Relaxed structures from a DFT study of the 180° domain wall on (100) in tetragonal PbTiO3

They can include metastable forms and reference structures, such as a clean host or a free molecule. Learned potentials proposed many of the starting structures, and made any amorphous part.

The unit cell (3 O, 1 Pb and 1 Ti atoms), relaxed in r2SCAN+rVV10:
5
Lattice="3.8749 0 0 0 3.8749 0 0 0 4.21" pbc="T T T"
Pb 0 0 0.274
O 1.937 0 1.858
O 0 1.937 1.858
Ti 1.937 1.937 2.217
O 1.937 1.937 3.981

The unit cell (3 O, 1 Pb and 1 Ti atoms), relaxed in r2SCAN:
5
Lattice="3.8419 0 0 0 3.8419 0 0 0 4.484" pbc="T T T"
Pb 0 0 0.387
O 1.921 0 1.95
O 0 1.921 1.95
Ti 1.921 1.921 2.411
O 1.921 1.921 4.152

The unit cell (3 O, 1 Pb and 1 Ti atoms), relaxed in PBEsol:
5
Lattice="3.8574 0 0 0 3.8574 0 0 0 4.2762" pbc="T T T"
Pb 0 0 0.299
O 1.929 0 1.88
O 0 1.929 1.88
Ti 1.929 1.929 2.264
O 1.929 1.929 4.024
